Relaxed structures from a DFT study of P at the Σ9 (114)[1-10] symmetric tilt grain boundary in fcc Rh

They can include metastable forms and reference structures, such as a clean host or a free molecule. Learned potentials proposed many of the starting structures, and made any amorphous part.

A periodic cell (1 P and 215 Rh atoms), relaxed in r2SCAN with the first 32 atoms held:
216
Lattice="10.7498 0 0 5.3749 11.4019 0 0 0 24.5042" pbc="T T T"
Rh 3.359 2.843 0.064
Rh 6.047 2.843 0.064
Rh 8.734 2.843 0.064
Rh 11.422 2.843 0.064
Rh 6.047 10.683 0.658
Rh 8.734 10.683 0.658
Rh 11.422 10.683 0.658
Rh 14.109 10.683 0.658
Rh 3.359 6.33 1.08
Rh 6.047 6.33 1.08
Rh 8.734 6.33 1.08
Rh 11.422 6.33 1.08
Rh 2.016 1.375 1.727
Rh 4.703 1.375 1.727
Rh 7.39 1.375 1.727
Rh 10.078 1.375 1.727
Rh 3.359 7.076 22.777
Rh 6.047 7.076 22.777
Rh 8.734 7.076 22.777
Rh 11.422 7.076 22.777
Rh 2.016 0.629 23.424
Rh 4.703 0.629 23.424
Rh 7.39 0.629 23.424
Rh 10.078 0.629 23.424
Rh 4.703 4.982 23.847
Rh 7.39 4.982 23.847
Rh 10.078 4.982 23.847
Rh 12.766 4.982 23.847
Rh 4.703 8.544 24.44
Rh 7.39 8.544 24.44
Rh 10.078 8.544 24.44
Rh 12.766 8.544 24.44
Rh 2.013 4.117 2.231
Rh 4.699 4.12 2.234
Rh 7.392 4.12 2.233
Rh 10.078 4.118 2.229
Rh 6.046 8.625 2.241
Rh 8.735 8.623 2.241
Rh 11.421 8.622 2.242
Rh 14.107 8.623 2.241
Rh 6.047 11.058 3.202
Rh 8.736 11.057 3.198
Rh 11.422 11.058 3.199
Rh 14.108 11.058 3.198
Rh 4.703 6.623 3.375
Rh 7.391 6.622 3.375
Rh 10.079 6.615 3.38
Rh 12.764 6.615 3.38
Rh 3.358 2.256 3.849
Rh 6.047 2.26 3.844
Rh 8.735 2.257 3.848
Rh 11.422 2.258 3.853
Rh 4.701 9.16 4.448
Rh 7.392 9.16 4.448
Rh 10.079 9.157 4.449
Rh 12.764 9.157 4.449
Rh 3.364 4.719 4.64
Rh 6.047 4.72 4.644
Rh 8.73 4.719 4.642
Rh 11.421 4.717 4.666
Rh 2.021 0.366 5.333
Rh 4.707 0.366 5.332
Rh 7.386 0.366 5.332
Rh 10.072 0.366 5.333
Rh 6.047 7.22 5.63
Rh 8.738 7.216 5.633
Rh 11.421 7.223 5.631
Rh 14.105 7.216 5.633
Rh 2.018 2.848 6.126
Rh 4.705 2.845 6.122
Rh 7.389 2.844 6.122
Rh 10.076 2.849 6.126
Rh 6.047 9.883 6.632
Rh 8.741 9.865 6.636
Rh 11.421 9.856 6.641
Rh 14.103 9.865 6.635
Rh 4.701 5.317 6.915
Rh 7.392 5.317 6.915
Rh 10.098 5.32 6.966
Rh 12.746 5.319 6.965
Rh 0.672 0.975 7.598
Rh 3.358 0.974 7.598
Rh 6.047 0.965 7.602
Rh 8.736 0.974 7.598
Rh 4.701 7.935 7.807
Rh 7.393 7.935 7.807
Rh 10.093 7.881 7.851
Rh 12.749 7.88 7.851
Rh 3.369 3.425 8.402
Rh 6.047 3.429 8.403
Rh 8.725 3.426 8.401
Rh 11.422 3.433 8.418
Rh 7.393 10.48 8.879
Rh 10.076 10.477 8.883
Rh 12.767 10.477 8.882
Rh 15.45 10.48 8.879
P 11.425 6.024 8.976
Rh 3.402 6.026 9.06
Rh 6.047 6.041 9.057
Rh 8.691 6.026 9.06
Rh 2.018 1.577 10.032
Rh 4.705 1.578 10.031
Rh 7.391 1.577 10.031
Rh 10.077 1.577 10.031
Rh 6.047 8.481 10.014
Rh 8.728 8.475 10.026
Rh 11.422 8.502 10.01
Rh 14.117 8.475 10.025
Rh 4.71 4.317 10.53
Rh 7.383 4.317 10.53
Rh 10.068 4.343 10.488
Rh 12.776 4.342 10.488
Rh 6.046 10.778 11.17
Rh 8.735 10.772 11.177
Rh 11.421 10.757 11.191
Rh 14.108 10.772 11.176
Rh 11.421 6.401 11.395
Rh 3.37 6.423 11.594
Rh 6.047 6.422 11.602
Rh 8.723 6.423 11.594
Rh 3.353 2.871 12.181
Rh 6.046 2.859 12.197
Rh 8.739 2.871 12.18
Rh 11.421 2.876 12.17
Rh 10.092 8.526 12.331
Rh 12.75 8.526 12.331
Rh 4.699 8.559 12.32
Rh 7.392 8.56 12.32
Rh 2.014 0.733 12.9
Rh 4.7 0.73 12.906
Rh 7.392 0.73 12.906
Rh 10.078 0.732 12.9
Rh 4.699 5.079 13.334
Rh 7.395 5.078 13.333
Rh 10.097 5.109 13.309
Rh 12.747 5.11 13.31
Rh 6.046 10.038 13.97
Rh 8.733 10.035 13.971
Rh 11.421 10.033 13.968
Rh 14.109 10.035 13.971
Rh 2.013 2.798 14.479
Rh 4.699 2.785 14.489
Rh 7.395 2.785 14.489
Rh 10.081 2.798 14.479
Rh 6.047 7.286 14.476
Rh 8.734 7.292 14.484
Rh 11.422 7.285 14.484
Rh 14.11 7.292 14.484
Rh 4.703 0.347 15.444
Rh 7.39 0.348 15.444
Rh 2.016 0.354 15.44
Rh 10.077 0.353 15.44
Rh 3.357 4.792 15.618
Rh 6.047 4.787 15.622
Rh 8.737 4.792 15.618
Rh 11.422 4.798 15.612
Rh 4.703 9.147 16.091
Rh 7.391 9.147 16.091
Rh 10.079 9.146 16.093
Rh 12.766 9.146 16.093
Rh 3.357 2.246 16.69
Rh 6.047 2.245 16.691
Rh 8.737 2.246 16.69
Rh 11.422 2.247 16.686
Rh 4.702 6.685 16.901
Rh 7.39 6.686 16.9
Rh 10.076 6.686 16.902
Rh 12.765 6.686 16.902
Rh 6.046 11.032 17.573
Rh 8.732 11.032 17.575
Rh 11.421 11.03 17.575
Rh 14.11 11.032 17.575
Rh 2.014 4.185 17.873
Rh 4.701 4.186 17.873
Rh 7.392 4.186 17.873
Rh 10.079 4.185 17.873
Rh 6.047 8.559 18.374
Rh 8.734 8.559 18.375
Rh 11.421 8.558 18.376
Rh 14.109 8.559 18.375
Rh 2.014 1.53 18.874
Rh 4.701 1.529 18.874
Rh 7.391 1.529 18.874
Rh 10.078 1.53 18.874
Rh 3.36 6.086 19.176
Rh 6.047 6.086 19.175
Rh 8.734 6.086 19.176
Rh 11.422 6.085 19.175
Rh 7.391 10.431 19.849
Rh 12.766 10.431 19.85
Rh 15.454 10.431 19.849
Rh 10.078 10.431 19.85
Rh 3.358 3.469 20.058
Rh 6.046 3.47 20.056
Rh 8.734 3.469 20.057
Rh 11.421 3.469 20.058
Rh 4.702 7.973 20.659
Rh 7.389 7.973 20.659
Rh 10.077 7.973 20.659
Rh 12.764 7.973 20.659
Rh 0.671 0.924 21.129
Rh 3.358 0.923 21.128
Rh 6.046 0.924 21.128
Rh 8.734 0.923 21.129
Rh 4.703 5.364 21.306
Rh 7.389 5.364 21.306
Rh 10.077 5.364 21.306
Rh 12.765 5.364 21.306
Rh 2.015 2.925 22.263
Rh 4.702 2.925 22.262
Rh 7.39 2.925 22.262
Rh 10.077 2.925 22.263
Rh 6.046 9.825 22.279
Rh 8.733 9.824 22.28
Rh 11.42 9.826 22.278
Rh 14.108 9.825 22.28

A periodic cell (1 P and 216 Rh atoms), relaxed in r2SCAN with the first 32 atoms held:
217
Lattice="10.7498 0 0 5.3749 11.4019 0 0 0 24.5042" pbc="T T T"
Rh 3.359 2.843 0.064
Rh 6.047 2.843 0.064
Rh 8.734 2.843 0.064
Rh 11.422 2.843 0.064
Rh 6.047 10.683 0.658
Rh 8.734 10.683 0.658
Rh 11.422 10.683 0.658
Rh 14.109 10.683 0.658
Rh 3.359 6.33 1.08
Rh 6.047 6.33 1.08
Rh 8.734 6.33 1.08
Rh 11.422 6.33 1.08
Rh 2.016 1.375 1.727
Rh 4.703 1.375 1.727
Rh 7.39 1.375 1.727
Rh 10.078 1.375 1.727
Rh 3.359 7.076 22.777
Rh 6.047 7.076 22.777
Rh 8.734 7.076 22.777
Rh 11.422 7.076 22.777
Rh 2.016 0.629 23.424
Rh 4.703 0.629 23.424
Rh 7.39 0.629 23.424
Rh 10.078 0.629 23.424
Rh 4.703 4.982 23.847
Rh 7.39 4.982 23.847
Rh 10.078 4.982 23.847
Rh 12.766 4.982 23.847
Rh 4.703 8.544 24.44
Rh 7.39 8.544 24.44
Rh 10.078 8.544 24.44
Rh 12.766 8.544 24.44
Rh 2.014 4.124 2.209
Rh 4.702 4.123 2.212
Rh 7.39 4.124 2.212
Rh 10.078 4.124 2.209
Rh 6.046 8.624 2.234
Rh 8.734 8.622 2.233
Rh 11.42 8.62 2.234
Rh 14.107 8.622 2.234
Rh 11.422 11.048 3.176
Rh 6.047 11.057 3.187
Rh 8.739 11.054 3.182
Rh 14.105 11.054 3.181
Rh 4.702 6.625 3.366
Rh 7.392 6.625 3.367
Rh 10.079 6.623 3.368
Rh 12.764 6.623 3.368
Rh 3.36 2.26 3.82
Rh 6.047 2.259 3.821
Rh 8.734 2.26 3.82
Rh 11.422 2.264 3.819
Rh 4.702 9.166 4.432
Rh 7.391 9.165 4.432
Rh 10.077 9.16 4.438
Rh 12.766 9.16 4.437
Rh 3.358 4.721 4.622
Rh 6.046 4.72 4.619
Rh 8.735 4.72 4.621
Rh 11.421 4.722 4.623
Rh 2.018 0.359 5.302
Rh 4.716 0.354 5.293
Rh 7.379 0.354 5.293
Rh 10.077 0.359 5.302
Rh 6.047 7.233 5.611
Rh 8.733 7.227 5.616
Rh 11.422 7.225 5.623
Rh 14.111 7.227 5.616
Rh 2.017 2.839 6.078
Rh 4.71 2.836 6.077
Rh 7.384 2.836 6.076
Rh 10.077 2.839 6.078
Rh 6.047 9.858 6.623
Rh 8.735 9.859 6.621
Rh 11.421 9.857 6.626
Rh 14.108 9.858 6.621
Rh 4.709 5.32 6.878
Rh 7.385 5.319 6.877
Rh 10.077 5.321 6.886
Rh 12.767 5.321 6.886
Rh 0.672 0.938 7.537
Rh 3.391 0.947 7.511
Rh 8.704 0.947 7.51
Rh 6.048 0.943 7.575
Rh 4.701 7.916 7.807
Rh 7.393 7.916 7.806
Rh 10.079 7.926 7.815
Rh 12.765 7.925 7.816
Rh 3.388 3.453 8.3
Rh 8.707 3.453 8.3
Rh 11.422 3.451 8.315
Rh 6.047 3.404 8.351
Rh 7.388 10.446 8.889
Rh 15.456 10.446 8.889
Rh 10.074 10.464 8.886
Rh 12.77 10.465 8.886
Rh 3.362 6.016 9.022
Rh 6.047 5.99 9.011
Rh 8.732 6.016 9.022
Rh 11.422 6.019 9.035
Rh 2.169 1.62 9.754
Rh 9.925 1.62 9.754
Rh 6.048 8.382 10
Rh 11.423 8.45 10.036
Rh 8.73 8.451 10.037
Rh 14.116 8.452 10.037
Rh 4.73 1.547 10.057
Rh 7.365 1.548 10.061
Rh 2.017 4.261 10.453
Rh 4.697 4.261 10.457
Rh 7.396 4.261 10.457
Rh 10.077 4.261 10.452
Rh 8.754 10.745 11.191
Rh 14.089 10.747 11.19
Rh 11.422 10.756 11.189
P 0.672 1.288 11.276
Rh 6.047 10.456 11.37
Rh 3.357 6.347 11.549
Rh 6.046 6.32 11.544
Rh 8.735 6.347 11.549
Rh 11.421 6.347 11.572
Rh 6.046 2.924 12.227
Rh 3.373 2.972 12.254
Rh 8.718 2.973 12.254
Rh 11.42 3.16 12.44
Rh 4.687 8.421 12.403
Rh 7.406 8.42 12.403
Rh 10.079 8.496 12.354
Rh 12.763 8.496 12.354
Rh 4.711 0.768 12.895
Rh 7.381 0.768 12.896
Rh 2.087 0.773 12.976
Rh 10.006 0.774 12.975
Rh 4.703 5.158 13.402
Rh 7.391 5.158 13.402
Rh 10.05 5.225 13.445
Rh 12.793 5.223 13.444
Rh 6.046 10.011 14.024
Rh 8.732 10.047 13.974
Rh 14.11 10.047 13.974
Rh 11.421 10.057 13.966
Rh 4.708 2.821 14.53
Rh 7.385 2.821 14.531
Rh 2.047 2.845 14.586
Rh 10.046 2.845 14.587
Rh 6.047 7.301 14.572
Rh 8.728 7.334 14.592
Rh 11.422 7.335 14.555
Rh 14.116 7.334 14.591
Rh 2.011 0.364 15.496
Rh 4.703 0.37 15.45
Rh 7.39 0.37 15.451
Rh 10.082 0.365 15.496
Rh 3.371 4.818 15.693
Rh 6.047 4.806 15.681
Rh 8.722 4.818 15.693
Rh 11.422 4.817 15.69
Rh 4.702 9.177 16.135
Rh 7.393 9.177 16.135
Rh 10.079 9.178 16.113
Rh 12.765 9.178 16.113
Rh 3.373 2.253 16.739
Rh 6.046 2.25 16.725
Rh 8.72 2.253 16.739
Rh 11.421 2.257 16.742
Rh 10.077 6.711 16.948
Rh 12.764 6.711 16.948
Rh 4.704 6.709 16.951
Rh 7.387 6.709 16.951
Rh 6.046 11.046 17.624
Rh 11.421 11.048 17.592
Rh 8.738 11.051 17.602
Rh 14.103 11.051 17.602
Rh 2.018 4.197 17.921
Rh 4.708 4.195 17.922
Rh 7.385 4.195 17.922
Rh 10.074 4.197 17.921
Rh 6.047 8.578 18.411
Rh 8.737 8.578 18.404
Rh 11.422 8.576 18.397
Rh 14.106 8.578 18.404
Rh 2.018 1.54 18.907
Rh 4.707 1.536 18.908
Rh 7.385 1.536 18.908
Rh 10.073 1.54 18.907
Rh 3.36 6.101 19.205
Rh 6.046 6.102 19.208
Rh 8.733 6.101 19.206
Rh 11.421 6.1 19.206
Rh 7.393 10.442 19.874
Rh 10.08 10.44 19.868
Rh 12.764 10.44 19.868
Rh 15.451 10.441 19.874
Rh 3.361 3.473 20.084
Rh 6.046 3.471 20.089
Rh 8.732 3.473 20.084
Rh 11.421 3.473 20.083
Rh 4.701 7.983 20.677
Rh 7.39 7.983 20.677
Rh 10.078 7.982 20.676
Rh 12.762 7.982 20.675
Rh 0.671 0.93 21.146
Rh 3.36 0.928 21.146
Rh 6.046 0.926 21.148
Rh 8.732 0.928 21.147
Rh 4.702 5.367 21.321
Rh 7.39 5.367 21.321
Rh 10.077 5.366 21.321
Rh 12.764 5.366 21.321
Rh 2.015 2.927 22.276
Rh 4.702 2.927 22.277
Rh 7.39 2.927 22.277
Rh 10.077 2.927 22.276
Rh 6.045 9.831 22.293
Rh 8.733 9.829 22.291
Rh 11.42 9.827 22.297
Rh 14.107 9.829 22.291

A periodic cell (1 P and 215 Rh atoms), relaxed in r2SCAN with the first 32 atoms held:
216
Lattice="10.7498 0 0 5.3749 11.4019 0 0 0 24.5042" pbc="T T T"
Rh 3.359 2.843 0.064
Rh 6.047 2.843 0.064
Rh 8.734 2.843 0.064
Rh 11.422 2.843 0.064
Rh 6.047 10.683 0.658
Rh 8.734 10.683 0.658
Rh 11.422 10.683 0.658
Rh 14.109 10.683 0.658
Rh 3.359 6.33 1.08
Rh 6.047 6.33 1.08
Rh 8.734 6.33 1.08
Rh 11.422 6.33 1.08
Rh 2.016 1.375 1.727
Rh 4.703 1.375 1.727
Rh 7.39 1.375 1.727
Rh 10.078 1.375 1.727
Rh 3.359 7.076 22.777
Rh 6.047 7.076 22.777
Rh 8.734 7.076 22.777
Rh 11.422 7.076 22.777
Rh 2.016 0.629 23.424
Rh 4.703 0.629 23.424
Rh 7.39 0.629 23.424
Rh 10.078 0.629 23.424
Rh 4.703 4.982 23.847
Rh 7.39 4.982 23.847
Rh 10.078 4.982 23.847
Rh 12.766 4.982 23.847
Rh 4.703 8.544 24.44
Rh 7.39 8.544 24.44
Rh 10.078 8.544 24.44
Rh 12.766 8.544 24.44
Rh 2.015 4.122 2.217
Rh 4.703 4.123 2.222
Rh 7.39 4.121 2.223
Rh 10.077 4.123 2.223
Rh 6.046 8.623 2.239
Rh 8.733 8.623 2.239
Rh 11.42 8.622 2.242
Rh 14.109 8.622 2.242
Rh 6.042 11.056 3.187
Rh 8.739 11.055 3.188
Rh 11.427 11.056 3.191
Rh 14.103 11.056 3.19
Rh 4.703 6.622 3.373
Rh 7.391 6.623 3.371
Rh 10.078 6.622 3.373
Rh 12.766 6.621 3.374
Rh 3.362 2.263 3.838
Rh 6.049 2.265 3.838
Rh 8.732 2.266 3.837
Rh 11.419 2.264 3.838
Rh 4.706 9.164 4.449
Rh 7.39 9.161 4.447
Rh 10.075 9.164 4.449
Rh 12.765 9.164 4.453
Rh 3.361 4.724 4.646
Rh 6.048 4.722 4.641
Rh 8.732 4.722 4.641
Rh 11.418 4.725 4.646
Rh 2.016 0.367 5.299
Rh 4.717 0.367 5.293
Rh 7.391 0.367 5.328
Rh 10.064 0.367 5.293
Rh 6.05 7.219 5.627
Rh 8.732 7.219 5.627
Rh 11.421 7.229 5.627
Rh 14.11 7.228 5.627
Rh 4.717 2.845 6.117
Rh 7.39 2.844 6.13
Rh 10.064 2.846 6.117
Rh 2.016 2.86 6.091
Rh 6.052 9.874 6.638
Rh 8.729 9.873 6.638
Rh 11.416 9.875 6.643
Rh 14.115 9.875 6.642
Rh 4.707 5.328 6.91
Rh 7.391 5.31 6.921
Rh 10.075 5.328 6.91
Rh 12.765 5.329 6.913
Rh 0.649 0.961 7.533
Rh 3.384 0.962 7.533
Rh 6.048 0.967 7.594
Rh 8.734 0.966 7.593
Rh 4.709 7.932 7.817
Rh 7.391 7.92 7.813
Rh 10.073 7.932 7.817
Rh 12.766 7.934 7.818
Rh 3.353 3.45 8.383
Rh 6.04 3.412 8.405
Rh 8.74 3.412 8.405
Rh 11.428 3.45 8.384
Rh 7.391 10.534 8.942
Rh 10.075 10.48 8.909
Rh 12.765 10.501 8.9
Rh 15.456 10.48 8.908
Rh 6.043 6.018 9.046
Rh 8.738 6.018 9.046
Rh 3.358 6.035 9.053
Rh 11.422 6.035 9.053
P 2.015 1.6 9.407
Rh 6.058 8.453 10.021
Rh 8.726 8.453 10.02
Rh 11.418 8.484 10.023
Rh 14.115 8.484 10.023
Rh 4.275 1.539 10.124
Rh 10.504 1.539 10.124
Rh 7.393 1.576 10.063
Rh 4.693 4.295 10.524
Rh 7.391 4.288 10.504
Rh 10.089 4.295 10.524
Rh 12.766 4.326 10.549
Rh 11.421 10.77 11.192
Rh 14.111 10.77 11.192
Rh 6.059 10.669 11.271
Rh 8.724 10.669 11.273
Rh 3.362 6.409 11.589
Rh 6.046 6.382 11.576
Rh 8.734 6.382 11.576
Rh 11.418 6.409 11.588
Rh 6.046 2.875 12.209
Rh 8.733 2.875 12.208
Rh 3.352 2.912 12.262
Rh 11.428 2.911 12.262
Rh 4.699 8.517 12.345
Rh 10.081 8.516 12.345
Rh 12.765 8.545 12.326
Rh 7.39 8.484 12.367
Rh 2.015 0.739 12.917
Rh 4.693 0.742 12.903
Rh 7.39 0.735 12.905
Rh 10.088 0.742 12.903
Rh 4.707 5.1 13.359
Rh 7.391 5.092 13.351
Rh 10.074 5.1 13.358
Rh 12.765 5.098 13.356
Rh 6.048 10.033 13.979
Rh 8.732 10.033 13.979
Rh 11.42 10.045 13.971
Rh 14.11 10.045 13.971
Rh 2.016 2.794 14.527
Rh 4.708 2.793 14.517
Rh 7.39 2.79 14.503
Rh 10.073 2.793 14.516
Rh 6.047 7.276 14.51
Rh 8.736 7.276 14.511
Rh 11.421 7.302 14.499
Rh 14.111 7.302 14.499
Rh 2.016 0.346 15.461
Rh 7.39 0.35 15.451
Rh 4.704 0.35 15.454
Rh 10.077 0.35 15.454
Rh 3.359 4.795 15.646
Rh 6.049 4.79 15.647
Rh 8.733 4.79 15.647
Rh 11.422 4.795 15.646
Rh 4.703 9.147 16.1
Rh 7.391 9.145 16.1
Rh 10.08 9.147 16.1
Rh 12.766 9.149 16.098
Rh 3.361 2.24 16.714
Rh 6.047 2.245 16.702
Rh 8.734 2.245 16.702
Rh 11.42 2.24 16.715
Rh 4.702 6.688 16.917
Rh 7.39 6.687 16.918
Rh 10.078 6.688 16.917
Rh 12.764 6.69 16.913
Rh 6.045 11.031 17.583
Rh 8.735 11.03 17.583
Rh 11.422 11.03 17.584
Rh 14.107 11.031 17.584
Rh 2.016 4.186 17.89
Rh 4.703 4.184 17.891
Rh 7.391 4.182 17.893
Rh 10.078 4.184 17.891
Rh 6.046 8.56 18.385
Rh 8.734 8.56 18.385
Rh 11.421 8.559 18.384
Rh 14.109 8.559 18.384
Rh 2.015 1.527 18.889
Rh 4.705 1.526 18.887
Rh 7.39 1.527 18.886
Rh 10.075 1.526 18.888
Rh 3.36 6.087 19.186
Rh 6.047 6.087 19.186
Rh 8.734 6.087 19.186
Rh 11.421 6.087 19.186
Rh 7.391 10.431 19.856
Rh 10.078 10.43 19.858
Rh 12.766 10.43 19.857
Rh 15.453 10.431 19.858
Rh 3.359 3.467 20.066
Rh 6.046 3.466 20.068
Rh 8.734 3.466 20.068
Rh 11.421 3.467 20.067
Rh 4.701 7.972 20.664
Rh 7.389 7.973 20.664
Rh 10.077 7.972 20.664
Rh 12.764 7.972 20.663
Rh 0.672 0.921 21.136
Rh 3.358 0.921 21.136
Rh 6.045 0.921 21.136
Rh 8.734 0.921 21.136
Rh 4.702 5.362 21.311
Rh 7.39 5.363 21.311
Rh 10.078 5.362 21.311
Rh 12.765 5.362 21.311
Rh 2.015 2.924 22.267
Rh 4.702 2.924 22.268
Rh 7.39 2.924 22.268
Rh 10.078 2.924 22.268
Rh 6.046 9.823 22.284
Rh 8.733 9.823 22.284
Rh 11.421 9.823 22.284
Rh 14.108 9.823 22.284

A slab (1 P and 216 Rh atoms, net moment 2.1 μB), relaxed in r2SCAN with the first 32 atoms held:
217
Lattice="10.7498 0 0 5.3749 11.4019 0 0 0 37.09" pbc="T T F"
Rh 3.36 7.096 17.914
Rh 6.048 7.096 17.914
Rh 8.735 7.096 17.914
Rh 11.423 7.096 17.914
Rh 2.017 0.627 18.522
Rh 4.704 0.627 18.522
Rh 7.391 0.627 18.522
Rh 10.079 0.627 18.522
Rh 4.704 5.004 19.015
Rh 7.391 5.004 19.015
Rh 10.079 5.004 19.015
Rh 12.767 5.004 19.015
Rh 4.704 8.548 19.587
Rh 7.391 8.548 19.587
Rh 10.079 8.548 19.587
Rh 12.767 8.548 19.587
Rh 3.36 2.859 19.709
Rh 6.048 2.859 19.709
Rh 8.735 2.859 19.709
Rh 11.423 2.859 19.709
Rh 6.048 10.693 20.263
Rh 8.735 10.693 20.263
Rh 11.423 10.693 20.263
Rh 14.11 10.693 20.263
Rh 3.36 6.315 20.772
Rh 6.048 6.315 20.772
Rh 8.735 6.315 20.772
Rh 11.423 6.315 20.772
Rh 2.017 1.376 21.355
Rh 4.704 1.376 21.355
Rh 7.391 1.376 21.355
Rh 10.079 1.376 21.355
P 2.018 4.245 5.783
Rh 3.403 5.916 6.437
Rh 11.381 5.915 6.436
Rh 6.051 5.986 6.504
Rh 8.734 5.987 6.504
Rh 3.391 3.204 7.293
Rh 11.393 3.205 7.293
Rh 6.057 3.23 7.387
Rh 8.727 3.229 7.387
Rh 4.716 7.928 7.712
Rh 7.392 7.898 7.699
Rh 10.068 7.929 7.713
Rh 12.766 7.888 7.684
Rh 2.017 0.828 7.971
Rh 4.709 0.867 7.96
Rh 7.392 0.862 7.966
Rh 10.075 0.866 7.959
Rh 4.718 5.338 8.586
Rh 7.393 5.319 8.572
Rh 10.067 5.339 8.586
Rh 12.767 5.329 8.59
Rh 6.052 9.943 8.893
Rh 8.734 9.944 8.892
Rh 11.425 9.921 8.883
Rh 14.109 9.921 8.884
Rh 2.018 2.834 9.546
Rh 4.695 2.858 9.569
Rh 7.392 2.852 9.569
Rh 10.089 2.858 9.569
Rh 6.047 7.319 9.896
Rh 8.738 7.319 9.896
Rh 11.427 7.317 9.882
Rh 14.107 7.318 9.882
Rh 2.017 0.301 10.426
Rh 4.708 0.312 10.425
Rh 7.392 0.314 10.428
Rh 10.076 0.312 10.425
Rh 3.358 4.769 10.794
Rh 6.05 4.771 10.811
Rh 8.735 4.771 10.81
Rh 11.426 4.769 10.794
Rh 4.703 9.21 11.218
Rh 7.393 9.204 11.224
Rh 10.082 9.21 11.218
Rh 12.767 9.21 11.218
Rh 3.361 2.227 11.746
Rh 11.424 2.227 11.747
Rh 6.051 2.222 11.757
Rh 8.732 2.222 11.757
Rh 4.702 6.689 12.114
Rh 7.392 6.689 12.115
Rh 10.082 6.689 12.114
Rh 12.767 6.687 12.113
Rh 6.049 11.081 12.637
Rh 8.735 11.081 12.637
Rh 11.422 11.078 12.636
Rh 14.112 11.078 12.636
Rh 2.017 4.15 13.036
Rh 4.704 4.151 13.036
Rh 7.392 4.154 13.038
Rh 10.081 4.151 13.036
Rh 6.047 8.59 13.503
Rh 8.738 8.59 13.503
Rh 11.424 8.59 13.504
Rh 14.11 8.59 13.504
Rh 2.017 1.558 13.975
Rh 4.7 1.559 13.973
Rh 7.392 1.56 13.969
Rh 10.083 1.56 13.973
Rh 3.36 6.08 14.349
Rh 6.046 6.08 14.35
Rh 8.737 6.08 14.35
Rh 11.423 6.08 14.349
Rh 7.393 10.459 14.946
Rh 10.08 10.459 14.946
Rh 12.767 10.46 14.946
Rh 15.454 10.459 14.946
Rh 3.36 3.477 15.214
Rh 6.048 3.476 15.217
Rh 8.736 3.476 15.218
Rh 11.423 3.477 15.214
Rh 4.704 7.987 15.782
Rh 7.392 7.987 15.783
Rh 10.079 7.988 15.782
Rh 12.766 7.988 15.782
Rh 0.672 0.944 16.234
Rh 3.361 0.944 16.234
Rh 6.049 0.945 16.23
Rh 8.734 0.945 16.23
Rh 4.703 5.369 16.477
Rh 7.391 5.369 16.477
Rh 10.079 5.37 16.477
Rh 12.766 5.369 16.477
Rh 2.017 2.935 17.415
Rh 4.703 2.935 17.415
Rh 7.392 2.936 17.414
Rh 10.08 2.935 17.414
Rh 6.047 9.837 17.38
Rh 8.735 9.837 17.382
Rh 11.422 9.838 17.382
Rh 14.11 9.838 17.383
Rh 2.016 4.139 21.919
Rh 4.703 4.139 21.92
Rh 7.391 4.139 21.919
Rh 10.078 4.139 21.92
Rh 6.048 8.629 21.876
Rh 8.735 8.629 21.876
Rh 11.423 8.629 21.876
Rh 14.11 8.629 21.876
Rh 6.047 11.061 22.809
Rh 8.735 11.061 22.809
Rh 11.422 11.061 22.809
Rh 14.109 11.061 22.809
Rh 4.704 6.648 23.068
Rh 7.391 6.647 23.068
Rh 10.079 6.648 23.068
Rh 12.766 6.648 23.068
Rh 3.36 2.278 23.474
Rh 6.047 2.278 23.474
Rh 8.735 2.278 23.474
Rh 11.422 2.278 23.474
Rh 4.704 9.169 24.078
Rh 7.391 9.169 24.078
Rh 10.079 9.169 24.078
Rh 12.766 9.169 24.078
Rh 3.361 4.753 24.352
Rh 6.048 4.753 24.351
Rh 8.735 4.753 24.351
Rh 11.423 4.753 24.352
Rh 2.016 0.362 24.936
Rh 4.704 0.362 24.936
Rh 7.391 0.362 24.936
Rh 10.079 0.362 24.936
Rh 6.048 7.27 25.342
Rh 8.735 7.27 25.342
Rh 11.422 7.27 25.342
Rh 14.11 7.27 25.342
Rh 2.016 2.874 25.754
Rh 4.704 2.874 25.754
Rh 7.391 2.874 25.754
Rh 10.079 2.874 25.754
Rh 6.047 9.842 26.274
Rh 8.735 9.842 26.274
Rh 11.422 9.842 26.274
Rh 14.11 9.842 26.274
Rh 4.704 5.375 26.631
Rh 7.391 5.374 26.631
Rh 10.078 5.375 26.631
Rh 12.766 5.374 26.631
Rh 0.673 0.958 27.15
Rh 3.36 0.958 27.15
Rh 6.048 0.958 27.15
Rh 8.735 0.958 27.15
Rh 4.703 7.887 27.57
Rh 7.39 7.887 27.57
Rh 10.078 7.887 27.57
Rh 12.765 7.887 27.57
Rh 3.36 3.463 27.986
Rh 6.047 3.463 27.986
Rh 8.735 3.463 27.986
Rh 11.422 3.463 27.986
Rh 7.392 10.459 28.476
Rh 10.079 10.459 28.476
Rh 12.767 10.459 28.476
Rh 15.454 10.459 28.476
Rh 3.36 6.037 28.927
Rh 6.048 6.037 28.927
Rh 8.735 6.037 28.927
Rh 11.422 6.037 28.927
Rh 2.017 1.623 29.429
Rh 4.705 1.623 29.429
Rh 7.392 1.623 29.429
Rh 10.08 1.623 29.429
Rh 6.048 8.568 29.727
Rh 8.736 8.568 29.727
Rh 11.423 8.568 29.727
Rh 14.11 8.568 29.727
Rh 2.016 4.141 30.104
Rh 4.704 4.141 30.104
Rh 7.391 4.141 30.104
Rh 10.079 4.141 30.104
Rh 6.048 11.107 30.592
Rh 8.735 11.107 30.592
Rh 11.423 11.107 30.592
Rh 14.11 11.107 30.592
